Relaxed surfaces of BeGe (P213)

Miller indices refer to the conventional cell with roughly a = 4.6 Å. A slab's termination, or an adsorbate's site, needn't be the most stable one. Unless it was free, the lattice is the bulk crystal's, which may come from another functional.

A (100) slab (12 Be and 12 Ge atoms), relaxed in r2SCAN with the first 12 atoms held:
24
Lattice="4.7624 0 0 0 4.7624 0 0 0 27.3392" pbc="T T F"
Be 4.311 2.833 10.837
Ge 1.957 1.957 10.864
Ge 4.338 0.424 11.712
Be 1.93 4.311 11.74
Be 2.833 1.93 13.218
Ge 0.424 2.805 13.246
Be 0.452 0.452 14.121
Ge 2.805 4.338 14.094
Ge 1.957 1.957 15.627
Be 4.311 2.833 15.599
Ge 4.338 0.424 16.475
Be 1.93 4.311 16.502
Ge 3.03 0.836 6.93
Be 0.567 0.492 7.486
Ge 4.246 2.909 8.019
Be 1.827 2.19 8.459
Ge 2.013 4.51 9.222
Be 0.031 1.189 9.494
Be 2.412 1.192 17.845
Ge 4.395 2.634 18.117
Be 4.208 0.191 18.881
Ge 1.865 4.235 19.321
Be 2.948 1.89 19.853
Ge 0.649 1.545 20.41
